Relaxed structures from a DFT study of an adlayer of CH on Ir(211)

They can include metastable forms and reference structures, such as a clean host or a free molecule. Learned potentials proposed many of the starting structures, and made any amorphous part.

A slab (C6H6Ir72), relaxed in rev-vdW-DF2 with the first 36 atoms held:
84
Lattice="10.5678 0 0 -2.1136 10.3543 0 0 0 25" pbc="T T F"
Ir 9.511 0.863 6
Ir 7.397 2.589 6
Ir 5.284 4.314 6
Ir 3.17 6.04 6
Ir 1.057 7.766 6
Ir -1.057 9.492 6
Ir 3.523 0 6.788
Ir 1.409 1.726 6.788
Ir -0.705 3.451 6.788
Ir 7.75 5.177 6.788
Ir 5.636 6.903 6.788
Ir 3.523 8.629 6.788
Ir 5.988 0.863 7.575
Ir 3.875 2.589 7.575
Ir 1.761 4.314 7.575
Ir -0.352 6.04 7.575
Ir 8.102 7.766 7.575
Ir 5.988 9.492 7.575
Ir 0 0 8.363
Ir 8.454 1.726 8.363
Ir 6.341 3.451 8.363
Ir 4.227 5.177 8.363
Ir 2.114 6.903 8.363
Ir 0 8.629 8.363
Ir 2.466 0.863 9.151
Ir 0.352 2.589 9.151
Ir 8.806 4.314 9.151
Ir 6.693 6.04 9.151
Ir 4.579 7.766 9.151
Ir 2.466 9.492 9.151
Ir 7.045 0 9.938
Ir 4.932 1.726 9.938
Ir 2.818 3.451 9.938
Ir 0.705 5.177 9.938
Ir -1.409 6.903 9.938
Ir 7.045 8.629 9.938
Ir 9.506 0.849 10.718
Ir 7.387 2.575 10.708
Ir 5.271 4.307 10.718
Ir 3.161 6.024 10.721
Ir 1.038 7.743 10.722
Ir -1.07 9.479 10.721
Ir 1.417 1.722 11.475
Ir 9.851 3.429 11.479
Ir 7.731 5.16 11.479
Ir 5.631 6.909 11.475
Ir 3.513 8.618 11.463
Ir 1.4 10.343 11.463
Ir 5.963 0.832 12.223
Ir 3.877 2.6 12.25
Ir 5.999 9.495 12.249
Ir 1.764 4.312 12.256
Ir -0.352 6.04 12.259
Ir 8.099 7.768 12.256
Ir 10.552 0.005 13.134
Ir 4.236 5.162 13.134
Ir 2.11 6.9 13.12
Ir -0.002 8.624 13.12
Ir 8.458 1.751 13.167
Ir 6.365 3.46 13.167
Ir 2.413 0.755 13.844
Ir 8.809 4.317 13.837
Ir 4.484 7.692 13.844
Ir 2.44 9.459 13.766
Ir 0.315 2.517 13.858
Ir 6.63 5.989 13.858
Ir 7.001 0.011 14.573
Ir 4.951 1.684 14.573
Ir 2.82 3.408 14.596
Ir 0.719 5.165 14.609
Ir 9.144 6.915 14.608
Ir 7.002 8.622 14.595
C 6.994 2.095 14.769
C 3.2 1.635 15.508
C 1.055 3.415 15.54
C 7.363 6.894 15.54
C 5.189 8.64 15.508
C -1.046 5.191 15.552
H 7.371 2.557 15.691
H 2.935 1.305 16.521
H 0.771 3.062 16.542
H 9.227 4.832 16.548
H 7.074 6.545 16.541
H 4.919 8.314 16.521

A slab (C8H8Ir72), relaxed in rev-vdW-DF2 with the first 36 atoms held:
88
Lattice="10.5678 0 0 -2.1136 10.3543 0 0 0 25" pbc="T T F"
Ir 9.511 0.863 6
Ir 7.397 2.589 6
Ir 5.284 4.314 6
Ir 3.17 6.04 6
Ir 1.057 7.766 6
Ir -1.057 9.492 6
Ir 3.523 0 6.788
Ir 1.409 1.726 6.788
Ir -0.705 3.451 6.788
Ir 7.75 5.177 6.788
Ir 5.636 6.903 6.788
Ir 3.523 8.629 6.788
Ir 5.988 0.863 7.575
Ir 3.875 2.589 7.575
Ir 1.761 4.314 7.575
Ir -0.352 6.04 7.575
Ir 8.102 7.766 7.575
Ir 5.988 9.492 7.575
Ir 0 0 8.363
Ir 8.454 1.726 8.363
Ir 6.341 3.451 8.363
Ir 4.227 5.177 8.363
Ir 2.114 6.903 8.363
Ir 0 8.629 8.363
Ir 2.466 0.863 9.151
Ir 0.352 2.589 9.151
Ir 8.806 4.314 9.151
Ir 6.693 6.04 9.151
Ir 4.579 7.766 9.151
Ir 2.466 9.492 9.151
Ir 7.045 0 9.938
Ir 4.932 1.726 9.938
Ir 2.818 3.451 9.938
Ir 0.705 5.177 9.938
Ir -1.409 6.903 9.938
Ir 7.045 8.629 9.938
Ir 9.501 0.845 10.716
Ir 7.395 2.589 10.694
Ir 5.282 4.312 10.703
Ir 3.171 6.038 10.694
Ir 1.041 7.752 10.716
Ir -1.063 9.484 10.727
Ir 3.518 0.003 11.468
Ir 1.413 1.722 11.468
Ir 9.85 3.423 11.479
Ir 7.735 5.161 11.487
Ir 5.623 6.885 11.487
Ir 3.498 8.61 11.479
Ir 5.966 0.844 12.213
Ir 1.747 4.289 12.213
Ir 3.884 2.6 12.256
Ir -0.351 6.044 12.25
Ir 8.106 7.771 12.265
Ir 5.992 9.494 12.251
Ir 8.416 1.757 13.129
Ir 6.35 3.47 13.148
Ir 4.243 5.191 13.149
Ir 2.152 6.872 13.129
Ir -0.014 8.557 13.171
Ir 8.387 10.326 13.171
Ir 0.346 2.57 13.843
Ir 8.826 4.28 13.845
Ir 4.541 7.778 13.845
Ir 2.449 9.481 13.843
Ir 6.655 5.994 13.876
Ir 2.413 0.798 14.055
Ir 7.003 0.032 14.586
Ir 4.961 1.736 14.599
Ir 2.822 3.482 14.599
Ir 0.745 5.142 14.586
Ir 9.123 6.841 14.635
Ir 6.992 8.581 14.636
C 7 2.116 14.782
C 2.788 5.556 14.782
C 0.535 0.876 14.872
C 0.751 9.328 14.872
C -0.983 5.104 15.563
C 7.357 6.853 15.591
C 5.197 8.686 15.563
C 3.287 1.868 15.653
H 7.404 2.597 15.683
H 3.179 6.048 15.683
H 0.262 0.648 15.911
H 0.582 9.015 15.91
H 9.323 4.75 16.57
H 7.075 6.505 16.595
H 4.902 8.359 16.57
H 3.096 1.633 16.709

A slab (C8H8Ir72), relaxed in rev-vdW-DF2 with the first 36 atoms held:
88
Lattice="10.5678 0 0 -2.1136 10.3543 0 0 0 25" pbc="T T F"
Ir 9.511 0.863 6
Ir 7.397 2.589 6
Ir 5.284 4.314 6
Ir 3.17 6.04 6
Ir 1.057 7.766 6
Ir -1.057 9.492 6
Ir 3.523 0 6.788
Ir 1.409 1.726 6.788
Ir -0.705 3.451 6.788
Ir 7.75 5.177 6.788
Ir 5.636 6.903 6.788
Ir 3.523 8.629 6.788
Ir 5.988 0.863 7.575
Ir 3.875 2.589 7.575
Ir 1.761 4.314 7.575
Ir -0.352 6.04 7.575
Ir 8.102 7.766 7.575
Ir 5.988 9.492 7.575
Ir 0 0 8.363
Ir 8.454 1.726 8.363
Ir 6.341 3.451 8.363
Ir 4.227 5.177 8.363
Ir 2.114 6.903 8.363
Ir 0 8.629 8.363
Ir 2.466 0.863 9.151
Ir 0.352 2.589 9.151
Ir 8.806 4.314 9.151
Ir 6.693 6.04 9.151
Ir 4.579 7.766 9.151
Ir 2.466 9.492 9.151
Ir 7.045 0 9.938
Ir 4.932 1.726 9.938
Ir 2.818 3.451 9.938
Ir 0.705 5.177 9.938
Ir -1.409 6.903 9.938
Ir 7.045 8.629 9.938
Ir 9.507 0.854 10.726
Ir 7.386 2.566 10.715
Ir 5.28 4.312 10.698
Ir 3.167 6.037 10.704
Ir 1.053 7.763 10.695
Ir -1.071 9.48 10.712
Ir 1.409 1.739 11.466
Ir -0.704 3.444 11.466
Ir 7.742 5.158 11.475
Ir 5.632 6.893 11.481
Ir 3.506 8.609 11.485
Ir 1.391 10.338 11.472
Ir -0.367 6.015 12.215
Ir 8.104 7.771 12.248
Ir 5.983 0.866 12.271
Ir 3.866 2.587 12.257
Ir 1.775 4.32 12.279
Ir 5.996 9.494 12.265
Ir 6.329 3.463 13.055
Ir 4.222 5.209 13.081
Ir 2.12 6.911 13.136
Ir 0.042 8.6 13.146
Ir 8.391 1.682 13.171
Ir 8.443 10.278 13.176
Ir 2.445 0.844 13.819
Ir 8.788 4.29 13.841
Ir 2.433 9.517 13.837
Ir 6.656 5.939 13.854
Ir 4.536 7.701 13.862
Ir 0.309 2.534 14.025
Ir 0.703 5.218 14.594
Ir -1.394 6.855 14.578
Ir 7.005 8.541 14.626
Ir 4.889 10.292 14.638
Ir 4.922 1.796 14.662
Ir 2.88 3.496 14.68
C 0.643 7.288 14.784
C 0.755 0.719 14.866
C 9.001 2.595 14.863
C 7.437 6.785 15.543
C 5.22 0.048 15.565
C 4.566 3.433 15.597
C 1.145 3.607 15.649
C 5.239 8.554 15.579
H 1.038 7.776 15.685
H 0.584 0.416 15.906
H 8.737 2.368 15.904
H 5.137 4.115 16.242
H 7.19 6.449 16.559
H 4.955 8.198 16.58
H 2.802 10.059 16.563
H 0.913 3.354 16.692

A slab (C8H8Ir72), relaxed in rev-vdW-DF2 with the first 36 atoms held:
88
Lattice="10.5678 0 0 -2.1136 10.3543 0 0 0 25" pbc="T T F"
Ir 9.511 0.863 6
Ir 7.397 2.589 6
Ir 5.284 4.314 6
Ir 3.17 6.04 6
Ir 1.057 7.766 6
Ir -1.057 9.492 6
Ir 3.523 0 6.788
Ir 1.409 1.726 6.788
Ir -0.705 3.451 6.788
Ir 7.75 5.177 6.788
Ir 5.636 6.903 6.788
Ir 3.523 8.629 6.788
Ir 5.988 0.863 7.575
Ir 3.875 2.589 7.575
Ir 1.761 4.314 7.575
Ir -0.352 6.04 7.575
Ir 8.102 7.766 7.575
Ir 5.988 9.492 7.575
Ir 0 0 8.363
Ir 8.454 1.726 8.363
Ir 6.341 3.451 8.363
Ir 4.227 5.177 8.363
Ir 2.114 6.903 8.363
Ir 0 8.629 8.363
Ir 2.466 0.863 9.151
Ir 0.352 2.589 9.151
Ir 8.806 4.314 9.151
Ir 6.693 6.04 9.151
Ir 4.579 7.766 9.151
Ir 2.466 9.492 9.151
Ir 7.045 0 9.938
Ir 4.932 1.726 9.938
Ir 2.818 3.451 9.938
Ir 0.705 5.177 9.938
Ir -1.409 6.903 9.938
Ir 7.045 8.629 9.938
Ir 9.505 0.852 10.726
Ir 7.389 2.568 10.717
Ir 5.272 4.303 10.703
Ir 3.164 6.036 10.704
Ir 1.058 7.764 10.7
Ir -1.071 9.484 10.711
Ir 1.39 1.738 11.491
Ir -0.702 3.453 11.46
Ir 7.738 5.15 11.478
Ir 5.631 6.891 11.487
Ir 3.51 8.614 11.478
Ir 1.392 10.342 11.478
Ir 3.858 2.576 12.22
Ir -0.365 6.021 12.218
Ir 8.106 7.775 12.245
Ir 5.991 0.864 12.258
Ir 1.774 4.33 12.251
Ir 5.993 9.497 12.264
Ir 2.135 6.926 13.146
Ir -2.095 10.318 13.112
Ir 8.406 1.697 13.157
Ir 6.292 3.475 13.156
Ir 4.228 5.199 13.181
Ir 0.033 8.629 13.152
Ir 8.796 4.307 13.846
Ir 6.719 6.018 13.849
Ir 2.456 9.499 13.836
Ir 2.38 0.794 13.863
Ir 4.56 7.723 13.875
Ir 0.289 2.527 13.953
Ir 2.806 3.432 14.643
Ir 0.707 5.208 14.587
Ir -1.354 6.876 14.588
Ir 7.053 8.611 14.615
Ir 4.904 10.324 14.639
Ir 4.89 1.736 14.658
C 4.944 3.942 14.717
C 9.041 2.586 14.847
C 0.694 7.291 14.773
C 3.069 1.638 15.557
C 1.036 3.545 15.603
C 7.484 6.872 15.553
C 5.292 8.591 15.574
C 3.141 10.343 15.575
H 5.307 4.375 15.659
H 1.077 7.767 15.685
H 8.798 2.374 15.896
H 2.785 1.307 16.565
H 0.771 3.268 16.631
H 7.213 6.532 16.561
H 5.021 8.236 16.577
H 2.83 9.979 16.563

A slab (C8H8Ir72), relaxed in rev-vdW-DF2 with the first 36 atoms held:
88
Lattice="10.5678 0 0 -2.1136 10.3543 0 0 0 25" pbc="T T F"
Ir 9.511 0.863 6
Ir 7.397 2.589 6
Ir 5.284 4.314 6
Ir 3.17 6.04 6
Ir 1.057 7.766 6
Ir -1.057 9.492 6
Ir 3.523 0 6.788
Ir 1.409 1.726 6.788
Ir -0.705 3.451 6.788
Ir 7.75 5.177 6.788
Ir 5.636 6.903 6.788
Ir 3.523 8.629 6.788
Ir 5.988 0.863 7.575
Ir 3.875 2.589 7.575
Ir 1.761 4.314 7.575
Ir -0.352 6.04 7.575
Ir 8.102 7.766 7.575
Ir 5.988 9.492 7.575
Ir 0 0 8.363
Ir 8.454 1.726 8.363
Ir 6.341 3.451 8.363
Ir 4.227 5.177 8.363
Ir 2.114 6.903 8.363
Ir 0 8.629 8.363
Ir 2.466 0.863 9.151
Ir 0.352 2.589 9.151
Ir 8.806 4.314 9.151
Ir 6.693 6.04 9.151
Ir 4.579 7.766 9.151
Ir 2.466 9.492 9.151
Ir 7.045 0 9.938
Ir 4.932 1.726 9.938
Ir 2.818 3.451 9.938
Ir 0.705 5.177 9.938
Ir -1.409 6.903 9.938
Ir 7.045 8.629 9.938
Ir 9.511 0.857 10.719
Ir 7.382 2.571 10.715
Ir 5.274 4.302 10.719
Ir 3.167 6.032 10.716
Ir 1.054 7.762 10.694
Ir -1.064 9.485 10.7
Ir 1.387 1.728 11.483
Ir 9.853 3.447 11.465
Ir 7.726 5.156 11.491
Ir 5.638 6.907 11.468
Ir 3.503 8.609 11.473
Ir 1.393 10.336 11.485
Ir -0.371 6.015 12.211
Ir 5.999 0.868 12.262
Ir 3.87 2.585 12.284
Ir 1.768 4.333 12.263
Ir 8.117 7.778 12.25
Ir 5.984 9.488 12.288
Ir 6.334 3.438 13.074
Ir 2.082 6.943 13.123
Ir -2.073 10.318 13.098
Ir 8.421 1.697 13.167
Ir 4.178 5.142 13.187
Ir 0.028 8.64 13.167
Ir 2.419 0.832 13.772
Ir 8.788 4.315 13.848
Ir 4.552 7.732 13.828
Ir 2.494 9.526 13.86
Ir 0.328 2.523 13.965
Ir 6.671 5.994 13.954
Ir 0.695 5.209 14.587
Ir -1.383 6.874 14.586
Ir 4.912 1.762 14.675
Ir 2.798 3.382 14.678
Ir 7.063 8.673 14.676
Ir 4.955 10.313 14.684
C 9.068 2.601 14.845
C 0.663 7.293 14.782
C 4.859 6.039 14.856
C 5.285 0.021 15.606
C 1.041 3.559 15.636
C 7.497 6.939 15.615
H 1.061 7.772 15.686
H 8.816 2.39 15.892
H 4.617 5.822 15.904
C 3.961 2.698 16.05
C 6.154 9.659 16.038
H 7.259 6.648 16.647
H 2.878 10.04 16.61
H 0.739 3.316 16.663
H 3.952 2.687 17.15
H 6.215 9.723 17.135

A slab (C10H10Ir72), relaxed in rev-vdW-DF2 with the first 36 atoms held:
92
Lattice="10.5678 0 0 -2.1136 10.3543 0 0 0 25" pbc="T T F"
Ir 9.511 0.863 6
Ir 7.397 2.589 6
Ir 5.284 4.314 6
Ir 3.17 6.04 6
Ir 1.057 7.766 6
Ir -1.057 9.492 6
Ir 3.523 0 6.788
Ir 1.409 1.726 6.788
Ir -0.705 3.451 6.788
Ir 7.75 5.177 6.788
Ir 5.636 6.903 6.788
Ir 3.523 8.629 6.788
Ir 5.988 0.863 7.575
Ir 3.875 2.589 7.575
Ir 1.761 4.314 7.575
Ir -0.352 6.04 7.575
Ir 8.102 7.766 7.575
Ir 5.988 9.492 7.575
Ir 0 0 8.363
Ir 8.454 1.726 8.363
Ir 6.341 3.451 8.363
Ir 4.227 5.177 8.363
Ir 2.114 6.903 8.363
Ir 0 8.629 8.363
Ir 2.466 0.863 9.151
Ir 0.352 2.589 9.151
Ir 8.806 4.314 9.151
Ir 6.693 6.04 9.151
Ir 4.579 7.766 9.151
Ir 2.466 9.492 9.151
Ir 7.045 0 9.938
Ir 4.932 1.726 9.938
Ir 2.818 3.451 9.938
Ir 0.705 5.177 9.938
Ir -1.409 6.903 9.938
Ir 7.045 8.629 9.938
Ir 9.515 0.864 10.714
Ir 7.389 2.574 10.71
Ir 5.285 4.317 10.714
Ir 3.172 6.04 10.705
Ir 1.061 7.767 10.689
Ir -1.061 9.489 10.708
Ir 1.413 1.733 11.464
Ir -0.702 3.44 11.465
Ir 7.74 5.17 11.467
Ir 5.63 6.893 11.481
Ir 3.516 8.606 11.505
Ir 1.396 10.339 11.467
Ir -0.375 6.002 12.226
Ir 5.996 0.866 12.254
Ir 3.873 2.596 12.291
Ir 1.761 4.321 12.27
Ir 8.102 7.764 12.266
Ir 5.997 9.504 12.259
Ir 2.089 6.936 13.124
Ir 0.042 8.607 13.111
Ir 8.421 1.669 13.164
Ir 6.308 3.396 13.153
Ir 4.155 5.16 13.162
Ir 8.44 10.281 13.154
Ir 2.437 0.824 13.807
Ir 2.445 9.528 13.842
Ir 8.812 4.291 13.918
Ir 4.531 7.738 13.938
Ir 0.342 2.532 14.03
Ir 6.666 5.991 14.022
Ir 0.702 5.215 14.602
Ir -1.353 6.906 14.6
Ir 7.038 8.601 14.645
Ir 4.883 10.32 14.642
Ir 4.868 1.723 14.692
Ir 2.822 3.433 14.699
C 7.02 4.199 14.85
C 0.681 7.282 14.8
C 0.755 0.695 14.855
C 9.075 2.517 14.863
C 4.8 5.991 14.868
C 5.309 8.659 15.648
C 3.117 10.342 15.61
C 1.096 3.623 15.697
C 7.566 6.968 15.681
H 1.094 7.794 15.678
H 0.566 0.389 15.892
H 8.808 2.269 15.897
H 6.827 3.882 15.88
H 4.569 5.724 15.905
C 3.927 2.667 16.07
H 2.85 9.964 16.607
H 0.821 3.349 16.724
H 7.337 6.655 16.708
H 5.05 8.316 16.659
H 3.885 2.614 17.168

A slab (C10H10Ir72), relaxed in rev-vdW-DF2 with the first 36 atoms held:
92
Lattice="10.5678 0 0 -2.1136 10.3543 0 0 0 25" pbc="T T F"
Ir 9.511 0.863 6
Ir 7.397 2.589 6
Ir 5.284 4.314 6
Ir 3.17 6.04 6
Ir 1.057 7.766 6
Ir -1.057 9.492 6
Ir 3.523 0 6.788
Ir 1.409 1.726 6.788
Ir -0.705 3.451 6.788
Ir 7.75 5.177 6.788
Ir 5.636 6.903 6.788
Ir 3.523 8.629 6.788
Ir 5.988 0.863 7.575
Ir 3.875 2.589 7.575
Ir 1.761 4.314 7.575
Ir -0.352 6.04 7.575
Ir 8.102 7.766 7.575
Ir 5.988 9.492 7.575
Ir 0 0 8.363
Ir 8.454 1.726 8.363
Ir 6.341 3.451 8.363
Ir 4.227 5.177 8.363
Ir 2.114 6.903 8.363
Ir 0 8.629 8.363
Ir 2.466 0.863 9.151
Ir 0.352 2.589 9.151
Ir 8.806 4.314 9.151
Ir 6.693 6.04 9.151
Ir 4.579 7.766 9.151
Ir 2.466 9.492 9.151
Ir 7.045 0 9.938
Ir 4.932 1.726 9.938
Ir 2.818 3.451 9.938
Ir 0.705 5.177 9.938
Ir -1.409 6.903 9.938
Ir 7.045 8.629 9.938
Ir 9.515 0.865 10.716
Ir 7.386 2.575 10.711
Ir 5.285 4.319 10.716
Ir 3.169 6.037 10.704
Ir 1.058 7.767 10.686
Ir -1.059 9.49 10.704
Ir 1.409 1.725 11.472
Ir 9.859 3.437 11.471
Ir 7.736 5.17 11.471
Ir 5.635 6.903 11.472
Ir 3.505 8.615 11.477
Ir 1.399 10.334 11.477
Ir -0.38 6.007 12.223
Ir 5.997 0.874 12.258
Ir 3.877 2.593 12.29
Ir 1.762 4.323 12.27
Ir 8.11 7.769 12.27
Ir 5.992 9.495 12.29
Ir 2.085 6.939 13.108
Ir 0.041 8.608 13.108
Ir 8.416 1.681 13.166
Ir 6.305 3.405 13.166
Ir 4.155 5.158 13.164
Ir 8.449 10.28 13.163
Ir 2.45 0.824 13.815
Ir 4.545 7.743 13.815
Ir 8.804 4.311 13.916
Ir 2.489 9.521 13.852
Ir 0.349 2.546 14.026
Ir 6.651 6.029 14.026
Ir 0.705 5.228 14.599
Ir -1.36 6.913 14.599
Ir 4.879 1.706 14.699
Ir 2.834 3.434 14.698
Ir 7.025 8.641 14.697
Ir 4.923 10.3 14.699
C 0.674 7.298 14.794
C 0.764 0.717 14.855
C 9.082 2.542 14.856
C 7.014 4.23 14.856
C 4.777 6.069 14.855
C 3.145 10.324 15.634
C 1.105 3.633 15.692
C 7.565 6.987 15.691
H 1.092 7.809 15.671
H 0.573 0.41 15.89
H 8.81 2.295 15.889
H 6.826 3.914 15.888
H 4.515 5.82 15.891
C 3.935 2.66 16.069
C 6.046 9.563 16.069
H 2.861 9.976 16.636
H 0.831 3.36 16.719
H 7.352 6.664 16.719
H 3.892 2.613 17.168
H 6.006 9.509 17.168

A slab (C10H10Ir72), relaxed in rev-vdW-DF2 with the first 36 atoms held:
92
Lattice="10.5678 0 0 -2.1136 10.3543 0 0 0 25" pbc="T T F"
Ir 9.511 0.863 6
Ir 7.397 2.589 6
Ir 5.284 4.314 6
Ir 3.17 6.04 6
Ir 1.057 7.766 6
Ir -1.057 9.492 6
Ir 3.523 0 6.788
Ir 1.409 1.726 6.788
Ir -0.705 3.451 6.788
Ir 7.75 5.177 6.788
Ir 5.636 6.903 6.788
Ir 3.523 8.629 6.788
Ir 5.988 0.863 7.575
Ir 3.875 2.589 7.575
Ir 1.761 4.314 7.575
Ir -0.352 6.04 7.575
Ir 8.102 7.766 7.575
Ir 5.988 9.492 7.575
Ir 0 0 8.363
Ir 8.454 1.726 8.363
Ir 6.341 3.451 8.363
Ir 4.227 5.177 8.363
Ir 2.114 6.903 8.363
Ir 0 8.629 8.363
Ir 2.466 0.863 9.151
Ir 0.352 2.589 9.151
Ir 8.806 4.314 9.151
Ir 6.693 6.04 9.151
Ir 4.579 7.766 9.151
Ir 2.466 9.492 9.151
Ir 7.045 0 9.938
Ir 4.932 1.726 9.938
Ir 2.818 3.451 9.938
Ir 0.705 5.177 9.938
Ir -1.409 6.903 9.938
Ir 7.045 8.629 9.938
Ir 9.514 0.863 10.718
Ir 7.386 2.582 10.71
Ir 5.288 4.314 10.711
Ir 3.175 6.038 10.709
Ir 1.056 7.764 10.695
Ir -1.064 9.494 10.703
Ir 1.407 1.735 11.474
Ir -0.7 3.452 11.475
Ir 7.745 5.173 11.504
Ir 5.645 6.908 11.465
Ir 3.526 8.604 11.495
Ir 1.39 10.352 11.498
Ir 5.988 0.863 12.243
Ir -0.36 6.03 12.22
Ir 8.104 7.771 12.25
Ir 3.882 2.603 12.254
Ir 1.766 4.321 12.264
Ir 6.004 9.504 12.261
Ir 8.396 1.686 13.146
Ir 6.319 3.438 13.085
Ir 8.455 10.287 13.144
Ir 4.186 5.147 13.152
Ir 2.092 6.931 13.159
Ir 0.029 8.607 13.161
Ir 2.469 9.501 13.835
Ir 2.445 0.817 13.931
Ir 8.735 4.255 13.927
Ir 6.654 5.962 13.94
Ir 4.532 7.712 13.96
Ir 0.279 2.512 14.053
Ir 4.93 1.738 14.61
Ir 2.786 3.447 14.636
Ir -1.401 6.89 14.639
Ir 7.038 8.597 14.639
Ir 4.915 10.314 14.628
Ir 0.698 5.206 14.661
C 0.744 7.38 14.725
C 0.684 0.682 14.875
C 8.977 2.503 14.876
C 4.854 5.933 14.867
C 5.272 0.016 15.573
C 3.219 1.766 15.623
C 9.474 5.156 15.615
C 7.425 6.91 15.624
C 5.308 8.648 15.644
C 1.106 3.544 15.692
H 1.102 7.832 15.659
H 0.477 0.387 15.911
H 8.731 2.24 15.912
H 4.642 5.67 15.91
H 2.956 1.437 16.638
H 9.226 4.839 16.635
H 7.163 6.578 16.636
H 2.846 10.021 16.567
H 0.853 3.253 16.72
H 5.062 8.323 16.663

A slab (C12H12Ir72), relaxed in rev-vdW-DF2 with the first 36 atoms held:
96
Lattice="10.5678 0 0 -2.1136 10.3543 0 0 0 25" pbc="T T F"
Ir 9.511 0.863 6
Ir 7.397 2.589 6
Ir 5.284 4.314 6
Ir 3.17 6.04 6
Ir 1.057 7.766 6
Ir -1.057 9.492 6
Ir 3.523 0 6.788
Ir 1.409 1.726 6.788
Ir -0.705 3.451 6.788
Ir 7.75 5.177 6.788
Ir 5.636 6.903 6.788
Ir 3.523 8.629 6.788
Ir 5.988 0.863 7.575
Ir 3.875 2.589 7.575
Ir 1.761 4.314 7.575
Ir -0.352 6.04 7.575
Ir 8.102 7.766 7.575
Ir 5.988 9.492 7.575
Ir 0 0 8.363
Ir 8.454 1.726 8.363
Ir 6.341 3.451 8.363
Ir 4.227 5.177 8.363
Ir 2.114 6.903 8.363
Ir 0 8.629 8.363
Ir 2.466 0.863 9.151
Ir 0.352 2.589 9.151
Ir 8.806 4.314 9.151
Ir 6.693 6.04 9.151
Ir 4.579 7.766 9.151
Ir 2.466 9.492 9.151
Ir 7.045 0 9.938
Ir 4.932 1.726 9.938
Ir 2.818 3.451 9.938
Ir 0.705 5.177 9.938
Ir -1.409 6.903 9.938
Ir 7.045 8.629 9.938
Ir 9.513 0.865 10.708
Ir 7.396 2.589 10.703
Ir 5.286 4.318 10.707
Ir 3.168 6.037 10.709
Ir 1.06 7.769 10.707
Ir -1.056 9.49 10.703
Ir 1.404 1.723 11.454
Ir 9.862 3.446 11.454
Ir 7.739 5.172 11.47
Ir 5.631 6.886 11.468
Ir 3.507 8.62 11.468
Ir 1.406 10.343 11.471
Ir 5.986 0.865 12.273
Ir 3.865 2.572 12.299
Ir 1.753 4.304 12.303
Ir -0.366 6.027 12.299
Ir 8.105 7.764 12.273
Ir 5.976 9.477 12.301
Ir 8.408 1.679 13.147
Ir 6.306 3.392 13.144
Ir -0.052 8.583 13.144
Ir 8.418 10.299 13.147
Ir 4.185 5.118 13.154
Ir 2.064 6.85 13.154
Ir 2.433 0.868 13.87
Ir 0.348 2.584 13.882
Ir 8.819 4.283 13.87
Ir 4.56 7.742 13.868
Ir 6.689 6.026 13.969
Ir 2.453 9.485 13.969
Ir 4.9 1.751 14.702
Ir -1.378 6.877 14.702
Ir 7.027 8.657 14.707
Ir 4.963 10.342 14.707
C 0.666 0.838 14.824
C 9.142 2.546 14.824
Ir 2.832 3.481 14.783
C 7.042 4.229 14.821
Ir 0.73 5.197 14.783
C 4.868 6.006 14.83
C 2.797 7.697 14.83
C 0.622 9.471 14.821
C 5.357 0.091 15.693
C 7.472 6.993 15.693
H 0.436 0.545 15.853
H 8.901 2.262 15.853
H 6.841 3.93 15.855
H 4.626 5.751 15.867
H 2.596 7.409 15.867
H 0.369 9.214 15.855
C 4.073 2.748 16.082
C 1.897 4.482 16.117
C -0.235 6.266 16.082
C 6.143 9.68 16.067
H 7.202 6.649 16.701
H 2.961 10.112 16.701
H 4.14 2.831 17.179
H 1.984 4.589 17.21
H -0.166 6.348 17.179
H 6.177 9.722 17.168

A slab (C12H12Ir72), relaxed in rev-vdW-DF2 with the first 36 atoms held:
96
Lattice="10.5678 0 0 -2.1136 10.3543 0 0 0 25" pbc="T T F"
Ir 9.511 0.863 6
Ir 7.397 2.589 6
Ir 5.284 4.314 6
Ir 3.17 6.04 6
Ir 1.057 7.766 6
Ir -1.057 9.492 6
Ir 3.523 0 6.788
Ir 1.409 1.726 6.788
Ir -0.705 3.451 6.788
Ir 7.75 5.177 6.788
Ir 5.636 6.903 6.788
Ir 3.523 8.629 6.788
Ir 5.988 0.863 7.575
Ir 3.875 2.589 7.575
Ir 1.761 4.314 7.575
Ir -0.352 6.04 7.575
Ir 8.102 7.766 7.575
Ir 5.988 9.492 7.575
Ir 0 0 8.363
Ir 8.454 1.726 8.363
Ir 6.341 3.451 8.363
Ir 4.227 5.177 8.363
Ir 2.114 6.903 8.363
Ir 0 8.629 8.363
Ir 2.466 0.863 9.151
Ir 0.352 2.589 9.151
Ir 8.806 4.314 9.151
Ir 6.693 6.04 9.151
Ir 4.579 7.766 9.151
Ir 2.466 9.492 9.151
Ir 7.045 0 9.938
Ir 4.932 1.726 9.938
Ir 2.818 3.451 9.938
Ir 0.705 5.177 9.938
Ir -1.409 6.903 9.938
Ir 7.045 8.629 9.938
Ir 9.515 0.868 10.706
Ir 7.397 2.588 10.703
Ir 5.288 4.319 10.706
Ir 3.17 6.039 10.703
Ir 1.061 7.771 10.706
Ir -1.057 9.491 10.703
Ir 1.399 1.724 11.466
Ir 9.864 3.441 11.466
Ir 7.739 5.175 11.466
Ir 5.636 6.892 11.466
Ir 3.512 8.627 11.466
Ir 1.409 10.344 11.466
Ir 5.99 0.866 12.275
Ir 3.862 2.573 12.303
Ir 1.763 4.317 12.275
Ir -0.365 6.025 12.303
Ir 8.104 7.768 12.275
Ir 5.976 9.476 12.303
Ir 8.407 1.677 13.143
Ir 6.302 3.395 13.143
Ir 4.18 5.128 13.143
Ir 2.076 6.847 13.143
Ir -0.048 8.58 13.143
Ir 8.416 10.298 13.143
Ir 2.445 0.837 13.869
Ir 8.786 4.289 13.869
Ir 4.559 7.741 13.869
Ir 0.344 2.579 13.983
Ir 6.685 6.03 13.983
Ir 2.458 9.482 13.983
Ir 4.911 1.75 14.711
Ir 2.846 3.436 14.711
Ir 0.684 5.202 14.711
Ir -1.381 6.887 14.711
Ir 7.024 8.653 14.711
Ir 4.96 10.34 14.711
C 0.677 0.78 14.829
C 9.084 2.545 14.829
C 7.018 4.231 14.829
C 4.856 5.997 14.829
C 2.791 7.684 14.829
C 0.628 9.448 14.829
C 5.361 0.095 15.712
C 1.135 3.546 15.711
C 7.474 6.997 15.711
H 0.476 0.475 15.862
H 8.828 2.288 15.862
H 6.817 3.928 15.862
H 4.599 5.74 15.863
H 2.59 7.381 15.862
H 0.371 9.19 15.862
C 4.027 2.774 16.07
C -0.2 6.226 16.07
C 6.141 9.678 16.07
H 0.856 3.207 16.718
H 7.196 6.657 16.718
H 2.971 10.108 16.718
H 4.059 2.815 17.171
H -0.165 6.268 17.171
H 6.175 9.721 17.171
